Relaxed surfaces of RuPdO4 (Cmmm)

Miller indices refer to the conventional cell with roughly a = 6.4 Å, b = 6.4 Å, c = 3.1 Å. A slab's termination, or an adsorbate's site, needn't be the most stable one. Unless it was free, the lattice is the bulk crystal's, which may come from another functional.

A (010) slab with O added as an adsorbate (25 O, 6 Pd and 6 Ru atoms), relaxed in RPBE with the first 22 atoms held:
37
Lattice="6.3783 0 0 0 6.4715 0 0 0 23.3929" pbc="T T F"
O 1.595 0 5.944
O 4.784 0 5.944
O 0 1.949 6.943
O 3.189 1.949 6.943
O 0 4.523 6.943
O 3.189 4.523 6.943
Ru 0 0 7.073
Ru 3.189 0 7.073
Pd 1.595 3.236 7.076
Pd 4.784 3.236 7.076
O 1.595 0 8.336
O 4.784 0 8.336
O 1.595 3.236 9.264
O 4.784 3.236 9.264
Pd 1.595 0 10.446
Pd 4.784 0 10.446
O 0 1.323 10.446
O 3.189 1.323 10.446
Ru 0 3.236 10.446
Ru 3.189 3.236 10.446
O 0 5.148 10.446
O 3.189 5.148 10.446
O 1.568 3.236 11.631
O 4.811 3.236 11.631
O 1.717 0 12.455
O 4.662 0 12.455
Ru 3.189 0 13.604
O 3.189 1.962 13.829
O 3.189 4.51 13.829
Pd 1.604 3.236 14.254
Pd 4.774 3.236 14.254
O 0 1.889 14.7
O 0 4.582 14.7
O 1.814 0 15.008
O 4.564 0 15.008
Ru 0 0 15.309
O 0 0 16.999

A (010) slab with O added as an adsorbate (25 O, 6 Pd and 6 Ru atoms), relaxed in RPBE with the first 22 atoms held:
37
Lattice="6.3783 0 0 0 6.4715 0 0 0 23.3929" pbc="T T F"
O 1.595 0 5.944
O 4.784 0 5.944
O 0 1.949 6.943
O 3.189 1.949 6.943
O 0 4.523 6.943
O 3.189 4.523 6.943
Ru 0 0 7.073
Ru 3.189 0 7.073
Pd 1.595 3.236 7.076
Pd 4.784 3.236 7.076
O 1.595 0 8.336
O 4.784 0 8.336
O 1.595 3.236 9.264
O 4.784 3.236 9.264
Pd 1.595 0 10.446
Pd 4.784 0 10.446
O 0 1.323 10.446
O 3.189 1.323 10.446
Ru 0 3.236 10.446
Ru 3.189 3.236 10.446
O 0 5.148 10.446
O 3.189 5.148 10.446
O 1.595 3.239 11.631
O 4.784 3.236 11.623
O 1.595 0 12.52
O 4.782 6.471 12.721
Pd 1.595 3.236 13.751
Pd 4.784 3.237 13.775
Ru 0.073 0.003 13.851
Ru 3.116 -0.001 13.851
O 0.003 1.953 13.92
O 3.187 1.951 13.925
O 0.002 4.522 13.924
O 3.187 4.518 13.928
O 1.595 6.47 14.995
O 5.457 0.004 15.527
O 4.113 6.47 15.528

A (010) slab (24 O, 6 Pd and 6 Ru atoms), relaxed in RPBE with the first 22 atoms held:
36
Lattice="6.3783 0 0 0 6.4715 0 0 0 23.3929" pbc="T T F"
O 1.595 0 5.944
O 4.784 0 5.944
O 0 1.949 6.943
O 3.189 1.949 6.943
O 0 4.523 6.943
O 3.189 4.523 6.943
Ru 0 0 7.073
Ru 3.189 0 7.073
Pd 1.595 3.236 7.076
Pd 4.784 3.236 7.076
O 1.595 0 8.336
O 4.784 0 8.336
O 1.595 3.236 9.264
O 4.784 3.236 9.264
Pd 1.595 0 10.446
Pd 4.784 0 10.446
O 0 1.323 10.446
O 3.189 1.323 10.446
Ru 0 3.236 10.446
Ru 3.189 3.236 10.446
O 0 5.148 10.446
O 3.189 5.148 10.446
O 1.575 3.236 11.636
O 4.803 3.236 11.636
O 1.732 0 12.444
O 4.647 0 12.444
Ru 3.189 0 13.626
O 3.189 1.948 13.936
O 3.189 4.523 13.936
Pd 1.582 3.236 14.336
Pd 4.796 3.236 14.336
O 0 1.939 14.828
O 0 4.532 14.828
O 1.77 0 14.996
O 4.609 0 14.996
Ru 0 0 15.156

A (010) slab with Cl added as an adsorbate (1 Cl, 24 O, 6 Pd and 6 Ru atoms), relaxed in RPBE with the first 22 atoms held:
37
Lattice="6.3783 0 0 0 6.4715 0 0 0 23.3929" pbc="T T F"
O 1.595 0 5.944
O 4.784 0 5.944
O 0 1.949 6.943
O 3.189 1.949 6.943
O 0 4.523 6.943
O 3.189 4.523 6.943
Ru 0 0 7.073
Ru 3.189 0 7.073
Pd 1.595 3.236 7.076
Pd 4.784 3.236 7.076
O 1.595 0 8.336
O 4.784 0 8.336
O 1.595 3.236 9.264
O 4.784 3.236 9.264
Pd 1.595 0 10.446
Pd 4.784 0 10.446
O 0 1.323 10.446
O 3.189 1.323 10.446
Ru 0 3.236 10.446
Ru 3.189 3.236 10.446
O 0 5.148 10.446
O 3.189 5.148 10.446
O 4.784 3.236 11.602
O 1.595 3.236 11.699
O 1.591 0 12.524
O 4.784 0 12.516
Ru 3.198 0 13.777
Ru 6.364 0 13.796
O 3.218 1.925 13.789
O 6.348 1.928 13.794
Pd 1.595 3.236 13.794
Pd 4.782 3.236 13.79
O 3.218 4.547 13.789
O 6.348 4.543 13.794
O 1.587 0 14.885
O 4.791 0 14.943
Cl 1.597 3.236 16.105

A (010) slab with Cl added as an adsorbate (1 Cl, 24 O, 6 Pd and 6 Ru atoms), relaxed in RPBE with the first 22 atoms held:
37
Lattice="6.3783 0 0 0 6.4715 0 0 0 23.3929" pbc="T T F"
O 1.595 0 5.944
O 4.784 0 5.944
O 0 1.949 6.943
O 3.189 1.949 6.943
O 0 4.523 6.943
O 3.189 4.523 6.943
Ru 0 0 7.073
Ru 3.189 0 7.073
Pd 1.595 3.236 7.076
Pd 4.784 3.236 7.076
O 1.595 0 8.336
O 4.784 0 8.336
O 1.595 3.236 9.264
O 4.784 3.236 9.264
Pd 1.595 0 10.446
Pd 4.784 0 10.446
O 0 1.323 10.446
O 3.189 1.323 10.446
Ru 0 3.236 10.446
Ru 3.189 3.236 10.446
O 0 5.148 10.446
O 3.189 5.148 10.446
O 1.594 3.236 11.635
O 4.784 3.236 11.63
O 1.594 0 12.565
O 4.783 0 12.574
Ru 0.056 0 13.789
Ru 3.129 0 13.789
Pd 1.594 3.236 13.843
Pd 4.783 3.236 13.827
O 3.189 1.93 13.977
O 6.376 1.93 13.975
O 3.189 4.541 13.977
O 6.376 4.541 13.975
O 1.593 0 14.962
O 4.782 0 15.071
Cl 4.785 0 16.778

A (010) slab (24 O, 6 Pd and 6 Ru atoms), relaxed in RPBE with the first 22 atoms held:
36
Lattice="6.3783 0 0 0 6.4715 0 0 0 23.3929" pbc="T T F"
O 1.595 0 5.944
O 4.784 0 5.944
O 0 1.949 6.943
O 3.189 1.949 6.943
O 0 4.523 6.943
O 3.189 4.523 6.943
Ru 0 0 7.073
Ru 3.189 0 7.073
Pd 1.595 3.236 7.076
Pd 4.784 3.236 7.076
O 1.595 0 8.336
O 4.784 0 8.336
O 1.595 3.236 9.264
O 4.784 3.236 9.264
Pd 1.595 0 10.446
Pd 4.784 0 10.446
O 0 1.323 10.446
O 3.189 1.323 10.446
Ru 0 3.236 10.446
Ru 3.189 3.236 10.446
O 0 5.148 10.446
O 3.189 5.148 10.446
O 1.594 3.236 11.628
O 4.784 3.236 11.628
O 1.594 0 12.564
O 4.784 0 12.564
Ru 3.194 0 13.822
Ru 6.373 0 13.833
Pd 1.595 3.236 13.821
Pd 4.784 3.236 13.822
O 3.191 1.947 13.949
O 3.191 4.525 13.949
O 6.376 1.949 13.95
O 6.376 4.523 13.95
O 1.591 0 14.945
O 4.788 0 14.972
